Relaxed crystal structures

NaVCl2F4 (C2/m), relaxed in r2SCAN:
{"group": "C2/m", "cell": {"a": 11.595, "b": 5.694, "c": 5.689, "beta": 117.9}, "sites": [["Na", "2a", 0, 0, 0], ["V", "2d", 0, 0.5, 0.5], ["Cl", "4i", 0.2809, 0, 0.3029], ["F", "8j", 0.0035, 0.2783, 0.7252]]}

V2ClF3 (R-3m), relaxed in r2SCAN:
{"group": "R-3m", "cell": {"a": 6.632, "c": 15.377}, "sites": [["V", "9e", 0.5, 0, 0], ["V", "3b", 0, 0, 0.5], ["Cl", "6c", 0, 0, 0.2306], ["F", "18h", 0.2002, 0.4004, 0.0736]]}

V3ClF5 (Cmmm), relaxed in r2SCAN:
{"group": "Cmmm", "cell": {"a": 21.948, "b": 6.735, "c": 3.316}, "sites": [["V", "2a", 0, 0, 0], ["V", "2c", 0.5, 0, 0.5], ["V", "4h", 0.1524, 0, 0.5], ["V", "4g", 0.3465, 0, 0], ["F", "4i", 0, 0.308, 0], ["F", "4h", 0.0586, 0, 0.5], ["F", "4h", 0.4057, 0, 0.5], ["F", "8p", 0.1488, 0.1915, 0], ["Cl", "4h", 0.2658, 0, 0.5]]}
